Relaxed crystal structures

GeSiH6 (R3m), relaxed in r2SCAN+D4:
{"group": "R3m", "cell": {"a": 7.557, "c": 6.392}, "sites": [["Ge", "3a", 0, 0, 0], ["Si", "3a", 0, 0, 0.3711], ["H", "9b", 0.1065, 0.8935, 0.4502], ["H", "9b", 0.1083, 0.8917, 0.9116]]}

GeCH6 (Cmc21), relaxed in r2SCAN+D4:
{"group": "Cmc2_1", "cell": {"a": 6.632, "b": 6.082, "c": 9.207}, "sites": [["Ge", "4a", 0, 0.053, 0.171], ["C", "4a", 0, 0.2884, 0.0287], ["H", "4a", 0, 0.8293, 0.0959], ["H", "8b", 0.1865, 0.0658, 0.2677], ["H", "4a", 0, 0.4474, 0.0831], ["H", "8b", 0.1335, 0.2767, 0.9603]]}
